Relaxed structures from a DFT study of an adlayer of CH3C on Ni/Si-terminated NiSi(010) (axes b < a < c)

They can include metastable forms and reference structures, such as a clean host or a free molecule. Learned potentials proposed many of the starting structures, and made any amorphous part.

A slab (C2H3Ni40Si40), relaxed in rev-vdW-DF2 with the first 32 atoms held:
85
Lattice="11.2008 0 0 -5.6004 10.3126 0 0 0 22.5" pbc="T T F"
Ni 1.742 0.04 6
Ni 7.342 0.04 6
Si -0.473 0.931 6
Si 5.128 0.931 6
Ni 1.058 2.618 6
Ni 6.659 2.618 6
Si 3.273 3.509 6
Si 8.873 3.509 6
Ni 1.742 5.196 6
Ni 7.343 5.196 6
Si -0.473 6.087 6
Si 5.128 6.087 6
Ni 1.058 7.774 6
Ni 6.659 7.774 6
Si -2.328 8.666 6
Si 3.273 8.666 6
Si 2.328 1.647 7.682
Si 7.928 1.647 7.682
Ni -1.058 2.538 7.682
Ni 4.542 2.538 7.682
Si 0.473 4.225 7.682
Si 6.073 4.225 7.682
Ni -1.742 5.117 7.682
Ni 3.858 5.117 7.682
Si -3.273 6.803 7.682
Si 2.328 6.803 7.682
Ni -1.058 7.695 7.682
Ni 4.542 7.695 7.682
Si 0.473 9.382 7.682
Si 6.073 9.382 7.682
Ni -1.742 10.273 7.682
Ni 3.858 10.273 7.682
Si -0.436 0.9 9.325
Ni 1.07 2.632 9.342
Si 8.84 3.539 9.313
Ni 1.749 5.216 9.342
Ni 6.657 7.775 9.343
Ni 1.749 0.045 9.381
Ni 7.34 0.052 9.369
Si 5.122 0.945 9.37
Ni 6.659 2.632 9.391
Si 3.269 3.524 9.352
Ni 7.335 5.212 9.371
Si -0.477 6.098 9.363
Si 5.124 6.091 9.352
Ni 1.048 7.789 9.353
Si -2.334 8.673 9.356
Si 3.258 8.673 9.352
Ni -1.043 2.54 10.838
Si 8.013 1.655 11.03
Ni 4.51 2.557 11.049
Si 0.465 4.249 11.006
Ni 3.864 5.126 11.05
Si 2.321 6.797 11.041
Ni -1.098 7.706 11.041
Ni 4.517 7.681 11.02
Si 6.049 9.345 11.024
Si 0.445 9.37 11.034
Ni 3.897 10.273 11.038
Si 2.306 1.667 11.062
Si 6.048 4.24 11.05
Ni -1.718 5.107 11.054
Si -3.275 6.791 11.057
Ni -1.752 10.295 11.06
Ni 7.357 0.065 12.535
Ni 6.718 2.663 12.514
Ni 1.641 0.092 12.559
Si 5.258 0.947 12.625
Ni 0.941 2.679 12.578
Si 3.092 3.495 12.646
Ni 7.388 5.181 12.585
Ni 1.697 5.26 12.593
Ni 1.047 7.81 12.581
Ni 6.647 7.805 12.597
Si 8.922 3.403 12.714
Si 5.241 6.045 12.685
Si -0.433 6.088 12.686
Si 3.187 8.622 12.663
Si -2.452 8.684 12.668
Si 10.678 0.922 12.774
C -0.908 2.504 13.668
C -0.585 2.817 15.119
H -0.367 3.888 15.265
H 0.282 2.244 15.483
H 9.753 2.565 15.762

A slab (C2H3Ni40Si40), relaxed in rev-vdW-DF2 with the first 32 atoms held:
85
Lattice="11.2008 0 0 -5.6004 10.3126 0 0 0 22.5" pbc="T T F"
Ni 1.742 0.04 6
Ni 7.342 0.04 6
Si -0.473 0.931 6
Si 5.128 0.931 6
Ni 1.058 2.618 6
Ni 6.659 2.618 6
Si 3.273 3.509 6
Si 8.873 3.509 6
Ni 1.742 5.196 6
Ni 7.343 5.196 6
Si -0.473 6.087 6
Si 5.128 6.087 6
Ni 1.058 7.774 6
Ni 6.659 7.774 6
Si -2.328 8.666 6
Si 3.273 8.666 6
Si 2.328 1.647 7.682
Si 7.928 1.647 7.682
Ni -1.058 2.538 7.682
Ni 4.542 2.538 7.682
Si 0.473 4.225 7.682
Si 6.073 4.225 7.682
Ni -1.742 5.117 7.682
Ni 3.858 5.117 7.682
Si -3.273 6.803 7.682
Si 2.328 6.803 7.682
Ni -1.058 7.695 7.682
Ni 4.542 7.695 7.682
Si 0.473 9.382 7.682
Si 6.073 9.382 7.682
Ni -1.742 10.273 7.682
Ni 3.858 10.273 7.682
Ni 1.743 0.043 9.345
Si -0.462 0.932 9.345
Si 5.16 0.92 9.338
Ni 1.03 2.643 9.325
Si 3.243 3.538 9.324
Si 8.88 3.531 9.35
Si -2.342 8.661 9.346
Ni 7.351 0.034 9.383
Ni 6.665 2.627 9.355
Ni 1.739 5.217 9.378
Ni 7.345 5.207 9.359
Si -0.471 6.108 9.359
Si 5.132 6.082 9.37
Ni 1.064 7.79 9.376
Ni 6.658 7.783 9.362
Si 3.281 8.664 9.363
Ni 4.519 2.533 10.917
Si 7.975 1.644 11
Si 2.299 1.674 10.97
Ni -1.074 2.533 11.029
Si 0.455 4.214 11.044
Si 6.077 4.186 11.044
Ni -1.724 5.13 11.045
Si -3.274 6.786 11.05
Ni -1.077 7.713 11.045
Ni 4.546 7.697 11.04
Ni -1.743 10.296 10.979
Ni 3.903 10.267 11.036
Ni 3.894 5.094 11.07
Si 2.363 6.795 11.058
Si -5.083 9.386 11.072
Si 0.408 9.43 11.057
Ni 1.879 0.134 12.623
Ni 7.323 0.109 12.565
Ni 6.666 2.519 12.585
Ni 1.052 2.653 12.563
Ni 1.766 5.196 12.573
Ni 7.328 5.204 12.584
Si -0.34 6.08 12.645
Ni 6.658 7.799 12.595
Ni 1.079 7.852 12.557
Si -0.329 0.885 12.662
Si 3.209 3.406 12.737
Si 8.764 3.479 12.652
Si 5.211 6.059 12.687
Si -2.418 8.601 12.675
Si 3.215 8.686 12.674
Si 4.384 1.225 12.882
C 6.043 0.993 13.673
C 6.31 0.949 15.157
H 7.386 1.002 15.387
H 5.913 0.019 15.6
H 5.816 1.792 15.674

A slab (C4H6Ni40Si40), relaxed in rev-vdW-DF2 with the first 32 atoms held:
90
Lattice="11.2008 0 0 -5.6004 10.3126 0 0 0 22.5" pbc="T T F"
Ni 1.742 0.04 6
Ni 7.342 0.04 6
Si -0.473 0.931 6
Si 5.128 0.931 6
Ni 1.058 2.618 6
Ni 6.659 2.618 6
Si 3.273 3.509 6
Si 8.873 3.509 6
Ni 1.742 5.196 6
Ni 7.343 5.196 6
Si -0.473 6.087 6
Si 5.128 6.087 6
Ni 1.058 7.774 6
Ni 6.659 7.774 6
Si -2.328 8.666 6
Si 3.273 8.666 6
Si 2.328 1.647 7.682
Si 7.928 1.647 7.682
Ni -1.058 2.538 7.682
Ni 4.542 2.538 7.682
Si 0.473 4.225 7.682
Si 6.073 4.225 7.682
Ni -1.742 5.117 7.682
Ni 3.858 5.117 7.682
Si -3.273 6.803 7.682
Si 2.328 6.803 7.682
Ni -1.058 7.695 7.682
Ni 4.542 7.695 7.682
Si 0.473 9.382 7.682
Si 6.073 9.382 7.682
Ni -1.742 10.273 7.682
Ni 3.858 10.273 7.682
Si -0.447 0.902 9.332
Ni 1.059 2.633 9.339
Si 8.844 3.54 9.319
Ni 1.743 5.218 9.349
Si 5.152 6.052 9.326
Ni 6.668 7.774 9.331
Si 3.232 8.698 9.311
Ni 1.755 0.057 9.359
Ni 7.329 0.06 9.381
Si 5.108 0.945 9.372
Ni 6.662 2.621 9.387
Si 3.261 3.522 9.352
Ni 7.339 5.208 9.394
Si -0.494 6.102 9.383
Ni 1.048 7.79 9.385
Si -2.332 8.679 9.354
Ni 4.545 7.686 10.834
Ni -1.054 2.535 10.853
Si 8.013 1.641 11.043
Ni 4.503 2.537 11.048
Si 0.445 4.246 10.999
Si 6.026 4.222 11.04
Si 2.395 6.809 11.026
Si 0.428 9.389 11.041
Si 6.06 9.371 10.983
Si 2.291 1.665 11.062
Ni -1.748 5.117 11.091
Ni 3.88 5.118 11.053
Si -3.3 6.809 11.08
Ni -1.11 7.717 11.056
Ni -1.766 10.295 11.079
Ni 3.912 10.252 11.066
Ni 7.405 0.013 12.537
Ni 6.708 2.659 12.512
Ni 1.717 5.255 12.547
Ni 1.102 7.818 12.511
Ni 1.599 0.121 12.573
Si 5.291 0.921 12.639
Ni 0.921 2.684 12.576
Si 3.086 3.475 12.643
Ni 7.285 5.2 12.583
Si -0.382 6.117 12.65
Ni 6.534 7.833 12.584
Si -2.545 8.686 12.643
Si 8.888 3.433 12.712
Si 3.314 8.528 12.707
Si 10.642 0.933 12.802
Si 5.108 6.062 12.78
C -0.936 2.535 13.666
C 4.693 7.642 13.672
C -0.59 2.873 15.105
C 4.989 7.956 15.129
H -0.369 3.946 15.229
H 5.19 9.03 15.279
H 0.284 2.307 15.467
H 5.862 7.398 15.503
H 9.758 2.633 15.766
H 4.122 7.691 15.761

A slab (C4H6Ni40Si40), relaxed in rev-vdW-DF2 with the first 32 atoms held:
90
Lattice="11.2008 0 0 -5.6004 10.3126 0 0 0 22.5" pbc="T T F"
Ni 1.742 0.04 6
Ni 7.342 0.04 6
Si -0.473 0.931 6
Si 5.128 0.931 6
Ni 1.058 2.618 6
Ni 6.659 2.618 6
Si 3.273 3.509 6
Si 8.873 3.509 6
Ni 1.742 5.196 6
Ni 7.343 5.196 6
Si -0.473 6.087 6
Si 5.128 6.087 6
Ni 1.058 7.774 6
Ni 6.659 7.774 6
Si -2.328 8.666 6
Si 3.273 8.666 6
Si 2.328 1.647 7.682
Si 7.928 1.647 7.682
Ni -1.058 2.538 7.682
Ni 4.542 2.538 7.682
Si 0.473 4.225 7.682
Si 6.073 4.225 7.682
Ni -1.742 5.117 7.682
Ni 3.858 5.117 7.682
Si -3.273 6.803 7.682
Si 2.328 6.803 7.682
Ni -1.058 7.695 7.682
Ni 4.542 7.695 7.682
Si 0.473 9.382 7.682
Si 6.073 9.382 7.682
Ni -1.742 10.273 7.682
Ni 3.858 10.273 7.682
Ni 7.362 0.061 9.333
Si 3.237 3.479 9.331
Si -0.437 6.061 9.321
Si 5.151 6.124 9.326
Ni 1.07 7.797 9.33
Si -2.355 8.689 9.308
Ni 1.733 0.042 9.362
Si -0.481 0.936 9.362
Si 5.131 0.947 9.362
Ni 1.052 2.615 9.374
Ni 6.657 2.634 9.369
Si 8.877 3.518 9.373
Ni 1.73 5.202 9.373
Ni 7.34 5.207 9.398
Ni 6.666 7.796 9.393
Si 3.288 8.682 9.367
Ni -1.036 7.698 10.843
Ni 3.824 5.13 10.855
Si 2.338 1.597 11.04
Si 7.948 1.63 11.036
Si 5.969 4.233 11.019
Ni -1.699 5.127 11.044
Si -3.187 6.83 11.038
Si 2.306 6.841 11.035
Si 0.475 9.409 10.993
Ni -1.711 10.242 11.04
Ni -1.047 2.537 11.066
Ni 4.477 2.542 11.06
Si 0.476 4.229 11.069
Ni 4.506 7.685 11.082
Si 6.059 9.363 11.071
Ni 3.89 10.283 11.066
Ni 6.626 2.645 12.523
Ni 7.292 5.231 12.472
Ni 6.678 7.755 12.548
Ni 7.308 0.099 12.586
Ni 1.151 2.672 12.576
Si 8.732 3.506 12.621
Ni 1.765 5.287 12.593
Ni 0.961 7.868 12.573
Ni -3.784 10.305 12.588
Si -0.293 0.918 12.675
Si 5.174 0.897 12.681
Si 5.106 6.002 12.692
Si -0.45 6.097 12.726
Si -2.286 8.514 12.733
Si 3.116 8.654 12.652
Si 3.289 3.533 12.785
C 3.717 5.117 13.641
C -0.881 7.636 13.673
C 3.323 5.508 15.053
H 3.135 6.592 15.141
C -0.568 7.935 15.128
H -0.38 9.01 15.288
H 2.424 4.975 15.4
H 0.317 7.383 15.482
H 4.144 5.262 15.751
H -1.42 7.65 15.77

A slab (C4H6Ni40Si40), relaxed in rev-vdW-DF2 with the first 32 atoms held:
90
Lattice="11.2008 0 0 -5.6004 10.3126 0 0 0 22.5" pbc="T T F"
Ni 1.742 0.04 6
Ni 7.342 0.04 6
Si -0.473 0.931 6
Si 5.128 0.931 6
Ni 1.058 2.618 6
Ni 6.659 2.618 6
Si 3.273 3.509 6
Si 8.873 3.509 6
Ni 1.742 5.196 6
Ni 7.343 5.196 6
Si -0.473 6.087 6
Si 5.128 6.087 6
Ni 1.058 7.774 6
Ni 6.659 7.774 6
Si -2.328 8.666 6
Si 3.273 8.666 6
Si 2.328 1.647 7.682
Si 7.928 1.647 7.682
Ni -1.058 2.538 7.682
Ni 4.542 2.538 7.682
Si 0.473 4.225 7.682
Si 6.073 4.225 7.682
Ni -1.742 5.117 7.682
Ni 3.858 5.117 7.682
Si -3.273 6.803 7.682
Si 2.328 6.803 7.682
Ni -1.058 7.695 7.682
Ni 4.542 7.695 7.682
Si 0.473 9.382 7.682
Si 6.073 9.382 7.682
Ni -1.742 10.273 7.682
Ni 3.858 10.273 7.682
Ni 7.371 0.058 9.33
Si 5.144 0.942 9.345
Si 3.25 3.513 9.338
Si -0.427 6.052 9.319
Ni 1.075 7.793 9.338
Si -2.369 8.684 9.296
Ni 1.73 0.042 9.354
Si -0.476 0.94 9.359
Ni 1.059 2.627 9.376
Ni 6.661 2.636 9.364
Si 8.877 3.518 9.371
Ni 1.741 5.208 9.359
Ni 7.333 5.207 9.395
Si 5.113 6.117 9.363
Ni 6.652 7.786 9.396
Si 3.295 8.674 9.375
Ni -1.035 7.702 10.818
Si 2.345 1.596 11.013
Si 7.948 1.635 11.033
Ni 4.495 2.538 11.021
Si 5.983 4.23 11.017
Ni -1.687 5.12 11.039
Ni 3.807 5.138 10.964
Si -3.176 6.828 11.024
Si 0.469 9.424 10.98
Ni -1.708 10.244 11.015
Ni -1.034 2.541 11.063
Si 0.507 4.241 11.091
Si 2.279 6.82 11.063
Ni 4.499 7.688 11.113
Si 6.059 9.364 11.07
Ni 3.889 10.287 11.068
Ni 6.622 2.644 12.524
Ni 7.333 5.22 12.462
Ni 6.707 7.768 12.542
Ni 1.829 0.004 12.578
Ni 7.277 0.121 12.586
Ni 1.167 2.652 12.571
Si 8.747 3.481 12.63
Ni 0.934 7.888 12.556
Si 3.082 8.684 12.629
Si -0.292 0.915 12.675
Si 5.132 0.91 12.696
Ni 1.712 5.271 12.708
Si 5.194 6.008 12.697
Si -0.486 6.118 12.71
Si -2.269 8.53 12.713
Si 3.32 3.419 12.781
C 3.751 5.076 13.502
C -0.879 7.654 13.674
H 1.839 5.574 14.592
C 2.975 5.621 14.687
H 3.218 6.668 14.917
C -0.598 7.937 15.137
H -0.401 9.008 15.309
H 0.274 7.375 15.508
H 3.159 4.993 15.575
H -1.466 7.654 15.76

A slab (C4H6Ni40Si40), relaxed in rev-vdW-DF2 with the first 32 atoms held:
90
Lattice="11.2008 0 0 -5.6004 10.3126 0 0 0 22.5" pbc="T T F"
Ni 1.742 0.04 6
Ni 7.342 0.04 6
Si -0.473 0.931 6
Si 5.128 0.931 6
Ni 1.058 2.618 6
Ni 6.659 2.618 6
Si 3.273 3.509 6
Si 8.873 3.509 6
Ni 1.742 5.196 6
Ni 7.343 5.196 6
Si -0.473 6.087 6
Si 5.128 6.087 6
Ni 1.058 7.774 6
Ni 6.659 7.774 6
Si -2.328 8.666 6
Si 3.273 8.666 6
Si 2.328 1.647 7.682
Si 7.928 1.647 7.682
Ni -1.058 2.538 7.682
Ni 4.542 2.538 7.682
Si 0.473 4.225 7.682
Si 6.073 4.225 7.682
Ni -1.742 5.117 7.682
Ni 3.858 5.117 7.682
Si -3.273 6.803 7.682
Si 2.328 6.803 7.682
Ni -1.058 7.695 7.682
Ni 4.542 7.695 7.682
Si 0.473 9.382 7.682
Si 6.073 9.382 7.682
Ni -1.742 10.273 7.682
Ni 3.858 10.273 7.682
Ni 1.048 2.622 9.344
Ni 6.649 2.622 9.344
Si -0.451 6.062 9.341
Si 5.149 6.062 9.341
Si -2.36 8.698 9.313
Si 3.24 8.698 9.313
Ni 1.74 0.065 9.363
Ni 7.34 0.065 9.363
Si -0.487 0.939 9.362
Si 5.114 0.939 9.362
Si 3.26 3.52 9.358
Si 8.861 3.52 9.358
Ni 1.741 5.206 9.394
Ni 7.342 5.206 9.394
Ni 1.068 7.79 9.366
Ni 6.669 7.79 9.366
Ni -1.064 7.697 10.853
Ni 4.537 7.697 10.853
Ni -1.102 2.534 11.038
Ni 4.499 2.534 11.038
Si 0.428 4.197 11.023
Si 6.029 4.197 11.023
Si 0.457 9.392 11.022
Si 6.058 9.391 11.022
Si 2.323 1.631 11.053
Si 7.923 1.631 11.053
Ni -1.737 5.138 11.071
Ni 3.864 5.138 11.071
Si -3.242 6.841 11.062
Si 2.359 6.84 11.062
Ni -1.724 10.262 11.067
Ni 3.876 10.262 11.066
Ni 1.654 5.251 12.536
Ni 7.254 5.251 12.536
Ni 1.761 0.038 12.584
Ni 7.362 0.038 12.584
Ni 1.039 2.65 12.58
Ni 6.639 2.65 12.58
Ni 0.999 7.837 12.576
Ni 6.599 7.837 12.577
Si -0.375 0.896 12.676
Si 5.225 0.897 12.676
Si 3.143 3.515 12.661
Si 8.743 3.515 12.661
Si -2.343 8.563 12.695
Si 3.257 8.563 12.695
Si -0.492 6.097 12.761
Si 5.108 6.097 12.761
C -0.935 7.671 13.63
C 4.665 7.671 13.631
C -0.564 8.061 15.05
C 5.032 8.06 15.052
H -0.391 9.146 15.144
H 5.208 9.145 15.146
H 0.341 7.541 15.403
H 5.935 7.538 15.408
H -1.389 7.797 15.738
H 4.205 7.8 15.738

A slab (C8H12Ni40Si40), relaxed in rev-vdW-DF2 with the first 32 atoms held:
100
Lattice="11.2008 0 0 -5.6004 10.3126 0 0 0 22.5" pbc="T T F"
Ni 1.742 0.04 6
Ni 7.342 0.04 6
Si -0.473 0.931 6
Si 5.128 0.931 6
Ni 1.058 2.618 6
Ni 6.659 2.618 6
Si 3.273 3.509 6
Si 8.873 3.509 6
Ni 1.742 5.196 6
Ni 7.343 5.196 6
Si -0.473 6.087 6
Si 5.128 6.087 6
Ni 1.058 7.774 6
Ni 6.659 7.774 6
Si -2.328 8.666 6
Si 3.273 8.666 6
Si 2.328 1.647 7.682
Si 7.928 1.647 7.682
Ni -1.058 2.538 7.682
Ni 4.542 2.538 7.682
Si 0.473 4.225 7.682
Si 6.073 4.225 7.682
Ni -1.742 5.117 7.682
Ni 3.858 5.117 7.682
Si -3.273 6.803 7.682
Si 2.328 6.803 7.682
Ni -1.058 7.695 7.682
Ni 4.542 7.695 7.682
Si 0.473 9.382 7.682
Si 6.073 9.382 7.682
Ni -1.742 10.273 7.682
Ni 3.858 10.273 7.682
Si -0.469 0.903 9.347
Si 5.132 0.903 9.347
Si 3.236 3.545 9.317
Si 8.836 3.545 9.316
Si -0.468 6.059 9.347
Si 5.131 6.058 9.347
Si -2.365 8.701 9.316
Si 3.235 8.701 9.316
Ni 1.738 0.065 9.39
Ni 7.339 0.065 9.389
Ni 1.062 2.625 9.366
Ni 6.662 2.625 9.366
Ni 1.739 5.221 9.389
Ni 7.339 5.222 9.39
Ni 1.062 7.781 9.366
Ni 6.662 7.781 9.366
Ni -1.081 2.531 10.858
Ni 4.52 2.53 10.86
Ni -1.081 7.688 10.859
Ni 4.519 7.687 10.858
Si 0.432 4.225 11.009
Si 6.031 4.224 11.011
Si 0.432 9.381 11.01
Si 6.031 9.381 11.01
Si 2.352 1.654 11.072
Si 7.951 1.655 11.072
Ni -1.728 5.114 11.107
Ni 3.872 5.112 11.108
Si -3.249 6.811 11.072
Si 2.352 6.811 11.072
Ni -1.728 10.269 11.107
Ni 3.872 10.27 11.108
Ni 1.679 0.059 12.57
Ni 7.28 0.058 12.571
Ni 0.985 2.679 12.557
Ni 6.585 2.679 12.558
Ni 1.679 5.215 12.571
Ni 7.28 5.215 12.569
Ni 0.985 7.835 12.557
Ni 6.584 7.836 12.559
Si 3.225 3.404 12.685
Si 8.825 3.406 12.682
Si -2.377 8.561 12.683
Si 3.226 8.561 12.683
Si -0.481 0.936 12.776
Si 5.119 0.934 12.776
Si -0.482 6.092 12.775
Si 5.119 6.092 12.776
C -0.948 2.523 13.623
C 4.651 2.518 13.625
C -0.948 7.678 13.622
C 4.651 7.676 13.626
C -0.592 2.932 15.041
C 5.01 2.925 15.044
C -0.588 8.089 15.04
C 5.001 8.077 15.048
H -0.425 4.02 15.126
H 5.175 4.013 15.129
H -0.421 9.177 15.122
H 5.169 9.165 15.14
H 0.316 2.427 15.408
H 5.919 2.421 15.409
H 0.322 7.584 15.404
H 5.908 7.57 15.416
H -1.419 2.673 15.729
H 4.183 2.665 15.732
H -1.413 7.831 15.73
H 4.171 7.816 15.731

A slab (C8H12Ni40Si40), relaxed in rev-vdW-DF2 with the first 32 atoms held:
100
Lattice="11.2008 0 0 -5.6004 10.3126 0 0 0 22.5" pbc="T T F"
Ni 1.742 0.04 6
Ni 7.342 0.04 6
Si -0.473 0.931 6
Si 5.128 0.931 6
Ni 1.058 2.618 6
Ni 6.659 2.618 6
Si 3.273 3.509 6
Si 8.873 3.509 6
Ni 1.742 5.196 6
Ni 7.343 5.196 6
Si -0.473 6.087 6
Si 5.128 6.087 6
Ni 1.058 7.774 6
Ni 6.659 7.774 6
Si -2.328 8.666 6
Si 3.273 8.666 6
Si 2.328 1.647 7.682
Si 7.928 1.647 7.682
Ni -1.058 2.538 7.682
Ni 4.542 2.538 7.682
Si 0.473 4.225 7.682
Si 6.073 4.225 7.682
Ni -1.742 5.117 7.682
Ni 3.858 5.117 7.682
Si -3.273 6.803 7.682
Si 2.328 6.803 7.682
Ni -1.058 7.695 7.682
Ni 4.542 7.695 7.682
Si 0.473 9.382 7.682
Si 6.073 9.382 7.682
Ni -1.742 10.273 7.682
Ni 3.858 10.273 7.682
Si -0.434 0.874 9.327
Si 3.261 3.475 9.347
Si 8.826 3.542 9.305
Ni 1.752 5.215 9.345
Si -0.45 6.079 9.327
Si 5.154 6.128 9.324
Ni 1.057 7.802 9.333
Si -2.35 8.681 9.323
Ni 1.734 0.038 9.364
Ni 7.341 0.055 9.373
Si 5.104 0.948 9.372
Ni 1.075 2.613 9.358
Ni 6.644 2.627 9.394
Ni 7.332 5.216 9.401
Ni 6.675 7.795 9.413
Si 3.296 8.686 9.379
Ni -1.029 2.539 10.806
Ni 3.843 5.136 10.863
Ni -1.07 7.688 10.916
Si 8.023 1.66 11.014
Si 0.485 4.246 10.977
Si 5.977 4.214 11.037
Si 2.33 6.856 11.006
Si 0.413 9.391 10.991
Ni -1.785 10.25 11.002
Si 2.285 1.622 11.08
Ni 4.476 2.513 11.102
Ni -1.69 5.1 11.059
Si -3.189 6.801 11.056
Ni 4.548 7.682 11.108
Si 6.106 9.37 11.128
Ni 3.919 10.273 11.068
Ni 7.323 0.076 12.48
Ni 6.675 2.608 12.497
Ni 7.358 5.146 12.492
Ni 1.791 5.297 12.53
Ni 1.011 2.769 12.565
Ni 6.761 7.747 12.591
Ni 0.957 7.83 12.564
Si 3.114 8.638 12.645
Ni 1.696 0.091 12.726
Si 5.193 0.828 12.699
Si -0.458 1.007 12.711
Si 8.899 3.381 12.67
Si 3.239 3.546 12.723
Si -0.39 5.978 12.696
Si 5.167 5.971 12.697
Si -2.173 8.41 12.963
C -1.891 10.221 13.422
C 3.734 5.096 13.613
C -0.9 2.535 13.657
C -0.794 7.397 13.776
H 1.806 0.419 14.557
C 2.95 0.473 14.616
H 3.186 1.527 14.829
C 3.29 5.525 14.998
C -0.621 2.862 15.111
H 3.099 6.612 15.053
C -0.376 7.653 15.21
H -0.457 3.943 15.263
H 2.378 5.002 15.331
H -0.204 8.725 15.4
H 0.27 2.336 15.492
H 0.551 7.118 15.473
H -2.449 10.176 15.514
H 9.724 2.569 15.746
H 4.089 5.302 15.73
H -1.165 7.311 15.906

A slab (C8H12Ni40Si40), relaxed in rev-vdW-DF2 with the first 32 atoms held:
100
Lattice="11.2008 0 0 -5.6004 10.3126 0 0 0 22.5" pbc="T T F"
Ni 1.742 0.04 6
Ni 7.342 0.04 6
Si -0.473 0.931 6
Si 5.128 0.931 6
Ni 1.058 2.618 6
Ni 6.659 2.618 6
Si 3.273 3.509 6
Si 8.873 3.509 6
Ni 1.742 5.196 6
Ni 7.343 5.196 6
Si -0.473 6.087 6
Si 5.128 6.087 6
Ni 1.058 7.774 6
Ni 6.659 7.774 6
Si -2.328 8.666 6
Si 3.273 8.666 6
Si 2.328 1.647 7.682
Si 7.928 1.647 7.682
Ni -1.058 2.538 7.682
Ni 4.542 2.538 7.682
Si 0.473 4.225 7.682
Si 6.073 4.225 7.682
Ni -1.742 5.117 7.682
Ni 3.858 5.117 7.682
Si -3.273 6.803 7.682
Si 2.328 6.803 7.682
Ni -1.058 7.695 7.682
Ni 4.542 7.695 7.682
Si 0.473 9.382 7.682
Si 6.073 9.382 7.682
Ni -1.742 10.273 7.682
Ni 3.858 10.273 7.682
Si -0.439 0.877 9.325
Ni 1.063 2.619 9.321
Si 8.818 3.541 9.304
Si -0.468 6.085 9.348
Si 5.153 6.072 9.335
Si -2.348 8.685 9.327
Si 3.242 8.702 9.315
Ni 1.746 0.056 9.352
Ni 7.324 0.057 9.389
Si 5.093 0.941 9.373
Ni 6.643 2.614 9.395
Si 3.281 3.519 9.372
Ni 1.759 5.22 9.36
Ni 7.333 5.215 9.406
Ni 1.057 7.796 9.374
Ni 6.685 7.791 9.384
Ni -1.059 2.524 10.805
Si 0.429 4.231 10.931
Ni -1.089 7.691 10.934
Ni 4.564 7.715 10.86
Si 8.012 1.626 11.034
Si 6.012 4.198 11.05
Si 2.379 6.857 11.035
Si 0.41 9.382 11.026
Ni -1.792 10.258 11.019
Si 2.27 1.639 11.063
Ni 4.491 2.507 11.088
Ni -1.736 5.114 11.082
Ni 3.884 5.16 11.065
Si -3.238 6.832 11.087
Si -5.082 9.403 11.073
Ni 3.922 10.245 11.07
Ni 7.367 0.005 12.518
Ni 6.675 2.598 12.509
Ni 0.906 2.738 12.537
Ni 7.311 5.183 12.55
Ni 1.679 5.265 12.475
Si 3.071 3.517 12.582
Ni 1 7.801 12.569
Ni 6.694 7.856 12.622
Ni 1.664 0.131 12.72
Si 5.217 0.824 12.703
Si -0.516 0.968 12.726
Si 8.874 3.386 12.676
Si -0.44 5.981 12.734
Si 5.178 6.118 12.746
Si 3.261 8.54 12.686
Si -2.217 8.47 12.937
C -1.899 10.262 13.413
C -0.922 2.528 13.648
C 4.676 7.664 13.636
C -0.851 7.44 13.749
H 1.8 0.497 14.534
C 2.944 0.547 14.59
H 3.185 1.606 14.772
C -0.637 2.839 15.106
C 5.03 8.069 15.055
H 5.187 9.159 15.146
C -0.387 7.753 15.16
H -0.456 3.916 15.265
H -0.193 8.829 15.301
H 0.534 7.208 15.422
H 5.938 7.564 15.422
H 0.248 2.299 15.481
H -2.455 10.271 15.502
H 9.704 2.551 15.738
H 4.203 7.806 15.741
H -1.165 7.453 15.888
